Relaxed structures: I4/mcm KN3(100) on P3121 Te(10-10)

2 cells of KN3(100) on 3 of Te(10-10), with [010] along [0001]; the film is strained by −1.8% and −3.0% in the plane and +3.0% along its normal. The learned potential PET-MAD placed the film on the substrate, for up to three pairs of terminations. DFT then relaxed up to 6 Å on each side of the interface, with the rest of the substrate held and the rest of the film rigid, and the same atoms of each slab alone.

The interface (24 K, 72 N and 54 Te atoms), relaxed in r2SCAN+rVV10:
150
Lattice="0 5.9503 0 -13.3997 0 0 0 0 56" pbc="T T F"
Te -10.651 5.838 7.488
Te -6.184 5.838 7.488
Te -1.718 5.838 7.488
Te -12.331 1.902 8.401
Te -7.864 1.902 8.401
Te -3.398 1.902 8.401
Te -10.583 3.876 9.513
Te -6.116 3.876 9.513
Te -1.65 3.876 9.513
Te -12.827 5.936 11.409
Te -8.36 5.936 11.409
Te -3.894 5.936 11.409
Te -10.118 1.983 12.422
Te -5.651 1.983 12.422
Te -1.185 1.983 12.422
Te -12.807 3.967 13.448
Te -8.341 3.967 13.448
Te -3.874 3.967 13.448
Te -10.574 0 15.264
Te -6.107 0 15.264
Te -1.641 0 15.264
Te -12.351 1.983 16.29
Te -7.885 1.983 16.29
Te -3.418 1.983 16.29
Te -10.574 3.967 17.316
Te -6.107 3.967 17.316
Te -1.641 3.967 17.316
Te -12.807 0 19.132
Te -8.341 0 19.132
Te -3.874 0 19.132
Te -10.118 1.983 20.158
Te -5.651 1.983 20.158
Te -1.185 1.983 20.158
Te -12.807 3.967 21.184
Te -8.341 3.967 21.184
Te -3.874 3.967 21.184
Te -10.574 0 23
Te -6.107 0 23
Te -1.641 0 23
Te -12.351 1.983 24.026
Te -7.885 1.983 24.026
Te -3.418 1.983 24.026
Te -10.587 3.972 25.044
Te -6.123 3.973 25.048
Te -1.661 3.971 25.047
Te -8.367 0.077 26.88
Te -3.938 0.079 26.856
Te -12.855 0.005 27.022
Te -5.696 2.041 27.944
Te -10.146 2.018 27.979
Te -1.261 1.959 28.002
Te -3.924 4.035 28.827
Te -8.456 4.074 28.881
Te -12.924 3.943 28.979
N -12.754 0.96 31.399
N -6.174 0.836 31.496
N -2.704 2.791 31.519
N -9.504 2.736 31.587
N -6.148 1.732 32.245
N -12.789 1.821 32.19
N -9.464 1.837 32.332
N -2.735 1.891 32.263
K -11.131 4.83 32.285
K -1.066 4.869 32.281
K -7.791 4.76 32.416
K -4.45 4.799 32.377
N -2.761 0.985 33.023
N -6.121 2.638 33.009
N -12.826 2.694 32.99
N -9.43 0.934 33.094
N -9.478 3.982 34.535
N -2.737 4.003 34.504
N -12.817 5.624 34.476
N -6.109 5.611 34.535
K -11.151 1.833 35.253
K -4.436 1.837 35.255
K -1.082 1.84 35.323
N -12.819 4.824 35.339
K -7.788 1.82 35.364
N -9.477 4.791 35.389
N -6.112 4.805 35.391
N -2.748 4.806 35.364
N -12.822 4.025 36.2
N -6.115 3.997 36.243
N -9.476 5.603 36.238
N -2.759 5.612 36.219
N -12.61 1.131 37.514
N -5.91 1.131 37.514
N -9.668 2.533 37.513
N -2.968 2.533 37.513
N -12.817 1.833 38.438
N -9.465 1.835 38.441
N -6.117 1.833 38.438
N -2.766 1.835 38.441
K -7.795 4.808 38.382
K -1.095 4.808 38.382
K -11.143 4.808 38.497
K -4.443 4.808 38.497
N -9.264 1.134 39.367
N -2.564 1.134 39.367
N -13.024 2.534 39.363
N -6.324 2.534 39.363
N -9.26 4.106 40.636
N -2.56 4.106 40.636
N -13.018 5.508 40.634
N -6.318 5.508 40.634
K -11.145 1.833 41.504
K -4.445 1.833 41.504
K -7.793 1.833 41.619
K -1.093 1.833 41.619
N -12.815 4.81 41.562
N -9.467 4.809 41.559
N -6.115 4.81 41.562
N -2.767 4.809 41.559
N -12.614 4.109 42.488
N -5.914 4.109 42.488
N -9.674 5.51 42.484
N -2.974 5.51 42.484
N -12.823 1.038 43.791
N -6.124 1.038 43.791
N -9.456 2.628 43.791
N -2.756 2.628 43.791
N -12.822 1.843 44.645
N -9.461 1.827 44.648
N -6.122 1.843 44.645
N -2.761 1.827 44.648
K -7.793 4.809 44.69
K -1.093 4.809 44.69
K -11.142 4.81 44.754
K -4.442 4.81 44.754
N -9.462 1.027 45.508
N -2.762 1.027 45.508
N -12.819 2.645 45.502
N -6.119 2.645 45.502
N -9.448 3.966 46.977
N -2.749 3.966 46.977
N -12.826 5.656 46.986
N -6.126 5.656 46.986
K -11.14 1.836 47.677
K -7.793 1.831 47.683
K -4.44 1.836 47.677
K -1.093 1.831 47.683
N -9.46 4.866 47.745
N -2.76 4.866 47.745
N -12.821 4.754 47.752
N -6.122 4.754 47.752
N -12.817 3.862 48.503
N -6.117 3.862 48.503
N -9.47 5.751 48.503
N -2.77 5.751 48.503

The strained slab of I4/mcm KN3(100) alone (24 K and 72 N atoms), relaxed in r2SCAN+rVV10:
96
Lattice="0 5.9503 0 -13.3997 0 0 0 0 30.24" pbc="T T F"
N -12.816 0.871 6.61
N -6.118 0.869 6.611
N -9.471 2.788 6.612
N -2.769 2.79 6.611
N -12.825 1.763 7.362
N -6.126 1.762 7.362
N -9.462 1.897 7.364
N -2.762 1.898 7.363
K -11.143 4.805 7.462
K -7.794 4.804 7.458
K -4.443 4.805 7.462
K -1.093 4.807 7.456
N -9.454 0.994 8.132
N -2.754 0.994 8.13
N -12.834 2.667 8.129
N -6.133 2.666 8.129
N -9.461 4 9.632
N -2.761 4.001 9.631
N -12.826 5.612 9.632
N -6.125 5.611 9.632
K -11.143 1.832 10.365
K -7.793 1.831 10.443
K -4.443 1.832 10.365
K -1.093 1.831 10.442
N -12.823 4.809 10.492
N -9.465 4.803 10.491
N -6.123 4.809 10.492
N -2.764 4.804 10.49
N -12.82 4.005 11.348
N -6.12 4.004 11.348
N -9.468 5.608 11.347
N -2.768 5.608 11.346
N -12.611 1.13 12.635
N -5.911 1.13 12.635
N -9.669 2.532 12.633
N -2.97 2.532 12.633
K -7.796 4.807 13.503
K -1.096 4.807 13.503
N -12.818 1.833 13.558
N -9.467 1.834 13.561
N -6.118 1.833 13.558
N -2.767 1.834 13.561
K -11.144 4.807 13.618
K -4.444 4.807 13.618
N -9.265 1.133 14.487
N -2.565 1.133 14.487
N -13.025 2.534 14.483
N -6.325 2.534 14.483
N -9.261 4.105 15.756
N -2.561 4.105 15.756
N -13.019 5.508 15.754
N -6.319 5.508 15.754
K -11.146 1.832 16.624
K -4.446 1.832 16.624
K -7.795 1.832 16.739
K -1.095 1.832 16.739
N -12.817 4.809 16.683
N -9.468 4.808 16.68
N -6.117 4.809 16.683
N -2.768 4.808 16.68
N -12.615 4.108 17.608
N -5.915 4.108 17.608
N -9.675 5.509 17.605
N -2.975 5.509 17.605
N -12.825 1.037 18.912
N -6.125 1.037 18.912
N -9.457 2.627 18.911
N -2.757 2.627 18.911
N -12.823 1.843 19.765
N -9.462 1.826 19.768
N -6.123 1.843 19.765
N -2.762 1.826 19.768
K -7.794 4.808 19.811
K -1.094 4.808 19.811
K -11.143 4.81 19.874
K -4.444 4.81 19.874
N -9.463 1.026 20.628
N -2.763 1.026 20.628
N -12.82 2.644 20.623
N -6.121 2.644 20.623
N -9.45 3.965 22.097
N -2.75 3.965 22.097
N -12.827 5.655 22.107
N -6.127 5.655 22.107
K -11.141 1.835 22.797
K -7.795 1.831 22.803
K -4.441 1.835 22.797
K -1.095 1.831 22.803
N -12.823 4.753 22.872
N -6.123 4.753 22.872
N -9.461 4.865 22.865
N -2.761 4.865 22.865
N -12.818 3.861 23.623
N -6.118 3.861 23.623
N -9.471 5.75 23.623
N -2.771 5.75 23.623
